Relaxed structures: amorphous Si76Al16Ca8 oxide

A learned potential made each cell by melting and quenching, and DFT then relaxed it at 0 K.

A cell of the glass, with its volume free (Al6Ca3O66Si27), relaxed in r2SCAN+rVV10:
102
Lattice="11.2149 0 0 0 11.2149 0 0 0 11.2149" pbc="T T T"
Si 6.273 5.266 0.056
O 7.784 4.746 0.486
O 10.217 5.075 0.554
Si 0.639 4.724 0.659
Si 7.286 8.004 0.787
Si 2.151 11.083 0.859
Al 6.256 10.234 1.011
Si 10.535 10.546 1.186
O 9.51 0.608 1.345
O 5.349 5.018 1.366
Si 8.922 5.537 1.361
O 8.603 7.174 1.486
O 6.889 0.449 1.692
O 0.771 10.999 1.729
O 6.423 8.73 1.916
O 3.275 0.307 1.953
O 9.877 9.403 2.037
O 4.301 2.741 2.089
O 0.922 4.465 2.246
O 8.413 2.505 2.288
Si 8.26 0.868 2.374
Si 5.095 4.041 2.625
O 11.007 6.722 2.628
Si 3.599 1.552 2.939
O 8.776 5.017 2.882
Al 9.875 7.956 2.885
O 2.376 6.543 3.061
Si 0.942 5.775 3.21
Si 8.079 3.648 3.403
O 6.479 3.744 3.425
O 4.164 4.738 3.722
O 2.286 2.088 3.753
O 8.379 0.289 3.88
O 4.828 7.291 3.883
O 4.776 1.12 3.975
Si 3.629 6.216 4.029
O 5.693 9.865 4.394
O 9.73 8.216 4.54
O 3.192 9.231 4.465
O 8.76 3.218 4.766
O 0.787 5.312 4.767
Si 4.701 8.624 4.795
O 1.474 0.053 5.106
Si 5.24 0.056 5.078
Si 1.511 1.683 5.138
O 0.023 2.336 5.307
Si 8.13 0.084 5.486
O 3.101 6.204 5.56
Si 2.61 10.23 5.611
O 6.58 0.598 5.873
Si 9.732 2.56 5.887
Si 9.323 8.492 6.045
O 8.334 9.81 6.04
Si 1.66 5.685 6.105
O 3.98 11.044 6.082
O 9.121 1.096 6.249
O 4.892 8.317 6.346
O 2.425 2.082 6.403
O 8.547 7.161 6.552
O 1.964 9.293 6.718
O 0.908 6.839 6.909
O 1.837 4.449 7.094
O 10.565 8.84 7.054
O 9.52 3.49 7.183
Si 0.856 8.358 7.433
O 6.727 3.829 7.472
Si 2.635 3.143 7.609
O 6.33 6.403 7.809
Al 4.882 7.43 7.811
O 4.216 3.299 7.927
Si 7.906 6.778 7.994
Ca 6.122 1.71 8.182
Si 8.224 3.869 8.152
Al 5.282 4.786 8.254
O 3.953 6.03 8.302
O 8.559 5.414 8.62
O 0.666 10.862 8.649
O 1.806 2.653 8.917
O 8.07 8.083 8.895
O 6.294 10.577 8.862
O 3.558 10.76 8.899
O 9.045 10.859 8.918
O 1.443 8.385 8.955
O 4.696 8.448 9.244
O 8.095 2.749 9.307
Al 7.802 9.721 9.33
Al 2.026 10.044 9.39
Si 4.861 10.051 9.524
Si 10.522 11.093 9.459
O 10.751 1.467 9.906
O 5.702 4.592 9.977
Ca 2.882 6.999 10.081
Si 1.042 2.101 10.192
O 10.622 10.202 10.833
O 1.999 1.102 11.002
Ca 9.265 2.751 11.142
O 1.593 5.704 11.143
O 7.597 9.377 11.115
O 2.292 9.779 11.143
O 5 10.398 11.098
O 0.511 3.242 11.206
O 6.502 6.881 11.151

A cell of the glass, with its volume free (Al6Ca3O66Si27), relaxed in r2SCAN+rVV10:
102
Lattice="11.278 0 0 0 11.278 0 0 0 11.278" pbc="T T T"
O 2.654 3.754 0.037
O 4.875 5.093 0.095
O 5.085 2.601 0.318
O 4.743 9.226 0.504
O 8.394 2.343 0.554
O 10.831 0.613 0.697
O 0.974 7.708 0.692
Si 0.924 9.308 0.673
O 6.516 0.487 0.764
Ca 7.116 6.011 0.766
O 3.866 0.377 1.01
Al 3.862 6.287 1.049
Si 0.26 1.969 1.096
Si 5.185 1.284 1.23
O 5.178 7.199 1.83
O 1.595 1.649 1.919
Si 8.911 3.014 1.939
O 8.689 4.609 1.994
Si 5.345 8.852 1.978
O 6.972 9.046 2.02
O 10.55 2.691 2.209
O 2.609 6.045 2.161
O 0.905 9.913 2.157
O 9.683 9.33 2.299
O 8.523 7.081 2.564
O 5.283 1.535 2.802
O 0.027 5.442 2.806
Si 8.314 8.674 2.855
Al 9.618 5.784 3.127
O 4.634 9.831 3.051
O 2.215 3.781 3.177
Si 1.596 5.31 3.16
Si 10.906 9.973 3.165
O 8.495 2.252 3.284
Si 1.969 2.231 3.389
O 10.487 0.155 3.568
Al 4.496 0.192 3.716
Al 10.197 1.778 3.974
O 3.051 1.274 4.173
O 0.053 9.055 4.446
O 8.188 9.313 4.351
O 0.746 2.07 4.505
Ca 6.74 2.309 4.67
O 1.822 5.793 4.693
O 9.414 5.853 4.856
O 5.699 0.273 4.972
O 6.037 4.264 5.014
O 2.591 8.27 5.053
O 4.391 6.373 5.285
O 6.985 6.742 5.411
Si 2.842 6.72 5.497
Si 1.322 9.228 5.464
O 1.777 10.753 5.511
O 9.531 1.914 5.579
Si 5.788 5.661 5.678
Al 1.78 1.192 5.781
Si 8.489 9.509 5.942
Si 8.522 6.574 5.972
O 9.004 8.068 6.439
O 9.574 10.659 6.381
Si 5.967 11.144 6.502
O 7.097 9.986 6.645
Si 9.883 0.93 6.78
O 2.675 2.297 6.909
O 0.902 8.586 6.911
O 0.268 1.06 7.126
O 6.599 1.307 7.066
O 2.501 6.506 7.106
O 4.593 10.731 7.132
O 5.796 5.552 7.372
O 8.442 5.737 7.373
Si 1.908 7.82 7.917
O 9.022 1.464 8.046
Si 7.498 1.986 8.247
O 7.359 3.576 8.216
Si 7.192 5.189 8.241
O 1.905 10.572 8.243
Si 2.655 2.812 8.434
O 3.371 8.442 8.371
Al 3.583 10.194 8.38
Si 0.975 0.504 8.573
O 1.6 4.007 8.882
Ca 4.626 6.591 9.054
O 4.063 3.353 9.202
O 1.075 7.447 9.245
O 1.953 1.593 9.29
O 10.919 0.227 9.396
O 7.018 1.519 9.707
O 6.905 5.865 9.674
O 4.268 10.822 9.818
Si 1.269 4.016 10.484
Si 1.443 6.852 10.701
Si 4.2 3.689 10.834
O 3.067 6.74 10.781
Si 10.284 10.987 10.768
O 8.69 11.115 10.774
O 0.665 5.447 10.85
Si 7.675 1.05 11.091
O 0.249 2.915 11.076
O 10.862 9.533 11.051
O 2.215 9.92 11.2
Si 3.762 10.405 11.255

A cell of the glass, with its volume free (Al6Ca2O65Si27), relaxed in r2SCAN+rVV10:
100
Lattice="11.0064 0 0 0 11.0064 0 0 0 11.0064" pbc="T T T"
O 3.764 9.278 0.055
O 8.622 0.266 0.153
Ca 7.638 4.072 0.238
O 5.414 4.347 0.208
Si 3.329 10.825 0.318
O 4.185 6.701 0.39
Si 0.754 3.311 0.522
O 6.424 10.2 0.963
Ca 3.98 2.887 1.132
Si 3.761 8.055 1.141
O 6.955 7.739 1.161
Si 8.226 6.777 1.354
Si 9.153 0.94 1.53
O 10.933 4.299 1.47
O 1.593 2.344 1.604
O 8.926 2.564 1.592
O 10.741 0.568 1.824
O 3.228 0.069 1.862
O 2.345 7.869 1.912
O 7.511 5.448 2.035
Si 6.332 8.958 1.999
O 4.815 8.507 2.302
O 9.27 7.311 2.394
Si 0.872 1.319 2.707
Al 9.898 3.588 2.674
O 8.307 0.446 2.789
O 4.468 1.963 3.256
O 7.168 9.208 3.339
O 3.026 5.853 3.428
Si 2.066 7.221 3.381
Al 3.577 0.401 3.534
O 6.47 3.704 3.451
Si 7.514 4.953 3.618
O 10.842 2.324 3.678
O 0.53 7.03 3.722
O 1.845 0.755 3.821
O 9.056 4.546 3.785
Al 10.017 7.811 3.876
O 9.739 9.526 3.942
Si 8.322 10.244 3.852
Si 5.352 2.87 4.278
O 4.542 10.399 4.548
O 2.617 8.172 4.596
O 7.074 5.977 4.762
O 4.326 3.949 4.919
Si 3.413 5.256 4.907
O 7.831 10.923 5.215
O 6.085 1.999 5.389
Si 10.685 2.112 5.361
O 1.948 5.012 5.519
O 9.226 7.539 5.606
O 9.336 2.909 5.718
O 6.238 8.495 5.744
O 4.09 6.415 5.827
O 10.541 0.622 5.904
Al 7.377 7.244 5.895
Si 5.134 9.665 5.871
O 0.943 2.793 6.066
Si 3.138 7.726 6.064
Si 6.895 0.812 6.158
Si 1.028 4.322 6.617
O 10.531 5.017 6.613
O 3.904 8.974 6.708
O 5.77 10.841 6.797
Si 9.341 3.929 6.998
O 1.945 7.262 7.052
Si 9.544 8.012 7.184
O 9.828 9.588 7.214
O 7.754 1.458 7.312
Si 10.627 10.979 7.393
O 7.838 4.219 7.503
O 8.084 7.401 7.725
O 1.217 10.953 7.718
O 1.75 4.262 8.056
O 10.178 3.218 8.206
O 10.671 7.433 8.177
Al 7.122 2.732 8.268
Si 1.26 7.54 8.484
O 3.762 0.02 8.554
O 9.99 0.692 8.698
O 5.462 2.295 8.676
Si 2.239 10.487 8.875
O 1.886 8.907 9.035
Si 5.02 0.848 9.241
Si 9.768 2.153 9.339
O 3.862 5.187 9.294
Si 2.284 4.965 9.391
O 6.391 0.034 9.533
O 1.528 6.38 9.582
O 6.179 6.383 9.601
Al 7.65 7.302 9.567
O 8.223 2.572 9.7
O 7.89 8.973 9.976
O 1.997 0.065 10.398
Si 4.973 5.68 10.392
O 10.815 2.427 10.559
Si 7.358 10.334 10.62
O 1.994 3.996 10.708
O 4.364 1.027 10.787
O 8.576 6.329 10.823

A cell of the glass, with its volume free (Al6Ca3O66Si27), relaxed in r2SCAN+rVV10:
102
Lattice="11.4613 0 0 0 11.4613 0 0 0 11.4613" pbc="T T T"
O 1.408 2.203 0.041
O 1.866 4.77 0.089
O 3.962 11.291 0.094
Si 2.953 5.971 0.159
Si 0.918 9.898 0.354
O 10.01 6.568 0.529
O 7.731 3.16 0.58
O 11.157 8.886 0.636
O 0.427 11.396 0.658
Al 8.587 1.692 0.791
Si 0.285 1.513 0.93
O 10.278 2.024 0.853
O 2.213 9.694 1.324
O 5.586 4.211 1.511
Si 3.439 10.723 1.513
O 3.605 6.063 1.623
Si 7.204 4.132 1.71
O 7.981 5.548 1.702
Si 9.586 5.807 1.896
O 10.469 4.483 2.155
O 2.944 0.552 2.411
O 8.068 1.093 2.389
Si 4.422 4.905 2.409
O 4.648 10.121 2.428
O 0.699 1.924 2.549
O 3.3 3.809 2.893
O 7.587 3.501 3.222
O 9.789 6.758 3.191
Ca 5.852 0.899 3.294
Al 11.118 3.4 3.308
Si 1.765 0.959 3.449
Si 8.368 2.081 3.661
O 5.192 5.451 3.673
O 9.935 2.294 4.011
Si 4.581 9.508 4.002
O 5.363 8.15 4.15
O 0.97 11.26 4.213
Si 3.465 3.138 4.379
O 2.292 2.015 4.54
O 4.909 2.481 4.484
O 3.091 9.605 4.524
Al 5.976 6.637 4.638
O 7.648 6.326 4.717
Si 9.178 6.773 4.696
O 5.551 10.666 4.722
O 0.361 4.091 4.752
O 7.519 1.617 4.919
O 9.404 8.276 5.191
Ca 6.524 3.612 5.53
O 3.256 4.288 5.504
Al 1.681 10.065 5.454
O 9.92 5.664 5.651
Ca 11.016 1.027 5.764
O 7.842 10.261 6.04
Si 11.24 4.836 6.064
O 5.492 5.746 6.123
O 10.466 10.518 6.101
O 3.132 6.876 6.209
Si 6.285 10.586 6.191
Si 3.933 5.481 6.317
O 1.14 8.59 6.285
Si 9.285 9.479 6.258
O 2.048 11.224 6.682
O 0.789 5.903 6.801
Si 1.696 7.244 6.87
O 5.874 0.483 6.95
O 5.532 9.389 6.981
O 10.837 3.65 7.162
O 3.081 2.16 7.375
O 9.168 8.705 7.712
Si 2.183 0.9 7.776
O 0.624 1.488 7.877
O 5.615 2.964 7.854
O 3.752 5.042 7.912
Si 6.115 1.457 8.213
Al 3.943 3.281 8.362
O 7.695 1.486 8.461
Si 11.26 2.766 8.483
O 2.232 7.396 8.565
Si 5.604 9.039 8.567
O 5.266 7.493 8.675
Al 3.967 6.47 8.968
O 9.341 10.907 8.968
Si 8.677 9.419 9.074
O 7.055 9.505 9.126
O 2.687 0.336 9.231
O 10.021 2.058 9.234
Si 8.853 0.922 9.438
O 4.475 9.863 9.406
O 5.26 0.923 9.496
O 0.699 3.672 9.455
O 3.277 3.183 9.943
O 11.373 7.412 9.887
Si 1.425 7.955 9.941
Si 4.08 11.345 9.92
O 1.387 9.558 10.262
O 9.122 8.599 10.403
O 4.077 5.801 10.51
Si 1.856 3.459 10.598
O 8.309 0.69 10.91
Si 10.356 7.848 11.112
O 2.193 7.352 11.219

A cell of the glass, with its volume free (Al4Ca3O63Si27), relaxed in r2SCAN+rVV10:
97
Lattice="11.1728 0 0 0 11.1728 0 0 0 11.1728" pbc="T T T"
O 10.456 9.043 0.121
O 10.455 4.316 0.472
O 8.187 7.536 0.506
Si 4.049 2.033 0.641
Si 4.741 5.011 0.734
O 4.943 0.705 0.784
Si 4.994 10.281 0.884
Al 8.304 0.808 0.973
O 4.805 3.415 1.01
O 6.195 5.733 0.96
Si 9.221 8.678 1.03
Ca 1.537 8.793 1.01
O 9.87 1.422 1.161
O 3.694 9.478 1.377
O 8.205 10.008 1.365
O 2.833 1.724 1.637
Al 10.416 2.965 1.591
O 3.558 5.711 1.628
O 7.227 1.424 2.188
O 0.878 3.261 2.255
O 5.816 9.948 2.323
O 9.678 8.464 2.585
Si 7.389 9.631 2.802
Si 1.973 2.266 2.868
O 0.766 7.443 2.866
O 9.608 3.771 2.965
Ca 0.239 5.301 2.977
Si 3.747 6.066 3.21
Al 4.306 9.273 3.272
O 4.017 7.597 3.435
O 7.288 8.163 3.383
O 1.229 1.078 3.636
Si 10.947 8.461 3.614
Si 7.258 1.085 3.736
O 4.889 5.026 3.671
O 0.507 9.895 3.668
O 7.931 10.739 3.845
O 3.105 10.348 3.864
O 2.928 2.989 3.979
O 7.405 4.64 4.03
O 2.407 5.548 4.027
Si 8.645 3.642 4.24
Si 1.661 10.851 4.3
O 5.776 0.875 4.402
O 8.158 2.131 4.563
Si 6.057 5.061 4.794
Si 2.406 4.177 4.936
O 5.509 9.393 4.871
Al 6.723 8.014 5.039
O 0.8 3.971 5.118
O 10.429 8.177 5.136
O 6.035 6.512 5.426
O 9.439 4.183 5.543
Si 5.62 10.899 5.546
O 5.729 3.942 5.934
O 1.644 11.004 5.926
O 7.999 8.187 6.186
Si 10.842 4.003 6.302
O 3.158 4.325 6.331
Si 9.512 8.544 6.447
O 6.964 10.997 6.418
O 4.285 11.111 6.382
O 11.112 5.398 7.047
O 9.512 10.122 6.969
Si 2.835 10.805 7.016
Si 4.6 4.11 7.077
O 10.925 2.691 7.203
Si 8.202 11.026 7.44
O 2.669 9.29 7.549
O 8.685 1.367 7.707
O 10.253 7.827 7.744
O 4.503 2.776 7.949
O 4.933 5.434 7.926
O 2.797 0.706 8.232
Si 11.154 6.513 8.186
O 1.501 7.028 8.321
Si 10.035 2.018 8.43
Si 2.492 8.245 8.791
O 7.607 10.281 8.774
Si 4.059 1.528 8.862
O 5.354 0.565 9.033
O 3.941 7.603 9.104
O 10.792 0.872 9.194
O 9.604 3.346 9.293
Si 4.889 6.312 9.271
Ca 10.913 9.934 9.265
O 10.567 5.877 9.545
O 6.349 6.829 9.78
Si 6.57 10.997 9.819
O 1.782 9.011 10
Si 9.739 4.641 10.247
O 3.547 2.1 10.284
O 4.284 5.296 10.386
O 8.231 5.176 10.523
O 7.482 0.826 10.653
O 5.854 9.832 10.763
Si 7.264 6.344 11.044

A cell of the glass, with its volume free (Al6Ca3O66Si27), relaxed in r2SCAN+rVV10:
102
Lattice="11.217 0 0 0 11.217 0 0 0 11.217" pbc="T T T"
Al 9.249 6.096 0.068
O 8.714 7.769 0.102
O 10.382 11.204 0.217
Si 7.924 9.117 0.3
Si 2.727 5.09 0.413
Si 0.752 7.1 0.391
O 6.543 3.676 0.599
O 10.921 5.911 0.637
Al 6.594 1.97 0.707
O 1.627 10.424 0.684
O 6.411 9.035 0.77
O 8.139 1.234 0.938
O 6.09 6.3 0.962
Si 9.325 0.324 1.386
O 8.528 5.262 1.411
Ca 3.364 0.635 1.499
Ca 0.273 3.552 1.528
Si 6.992 4.897 1.498
O 1.066 8.037 1.677
O 8.787 9.916 1.731
O 2.328 5.034 1.949
O 5.488 1.486 1.971
Al 6.094 7.84 1.979
Si 1.36 9.543 2.077
O 1.414 1.538 2.398
O 10.038 1.165 2.572
O 4.62 8.047 2.801
O 0.243 10.346 2.927
O 6.594 4.722 3.043
O 7.458 8.041 3.011
O 2.669 9.724 2.99
Si 0.282 0.759 3.222
Si 8.778 8.885 3.197
O 10.062 7.921 3.297
O 4.855 10.705 3.331
Si 5.504 0.982 3.514
O 0.36 4.328 3.588
Al 1.99 5.272 3.655
Si 4.102 9.287 3.654
O 1.323 6.858 4.029
O 6.998 0.759 4.1
O 8.913 3.963 4.31
O 4.598 1.938 4.401
O 8.679 9.98 4.397
O 3.347 4.643 4.456
Si 7.404 4.62 4.458
Si 11.076 7.313 4.471
Si 10.423 4.446 4.743
O 0.152 1.073 4.787
O 7.652 6.118 4.982
Al 4.536 3.595 5.063
O 10.377 6.007 5.179
O 4.191 8.978 5.239
Si 7.607 10.926 5.176
O 6.342 3.783 5.34
O 11.078 8.548 5.525
O 10.96 3.485 5.931
O 6.429 10.085 5.885
Si 0.369 2.003 6.098
O 8.305 0.723 6.262
O 1.947 1.977 6.382
Si 7.624 6.794 6.445
Si 5.367 8.927 6.384
O 6.198 7.555 6.477
O 8.797 7.885 6.669
O 4.219 3.317 6.773
Si 10.192 8.655 6.868
Ca 6.309 2.198 7.138
O 10.741 1.355 7.314
O 9.793 10.146 7.308
Si 3.132 2.341 7.424
Si 9.416 0.471 7.464
O 7.809 5.632 7.507
O 4.651 9.03 7.818
O 3.988 1.098 7.974
O 11.192 8.122 8.014
O 6.254 0.002 8.39
O 2.356 3.003 8.703
O 7.247 3.346 8.659
O 8.705 0.862 8.861
Si 7.628 4.855 8.932
O 2.436 8.429 9.017
Si 0.875 8.752 9.176
Si 3.996 8.819 9.288
O 0.69 10.37 9.381
Si 7.363 0.211 9.521
Al 4.737 0.501 9.452
O 6.361 5.692 9.602
O 8.907 5.205 9.856
O 4.137 10.197 10.098
Si 2.351 2.418 10.189
O 4.657 7.587 10.161
O 8.014 10.164 10.313
O 6.259 1.046 10.471
O 0.215 8.139 10.514
O 1.067 1.471 10.553
O 3.674 1.602 10.624
Si 5.301 6.194 10.637
Si 0.629 11.153 10.783
O 4.212 5.062 11.035
O 2.096 6.436 11.011
O 1.997 3.698 11.141
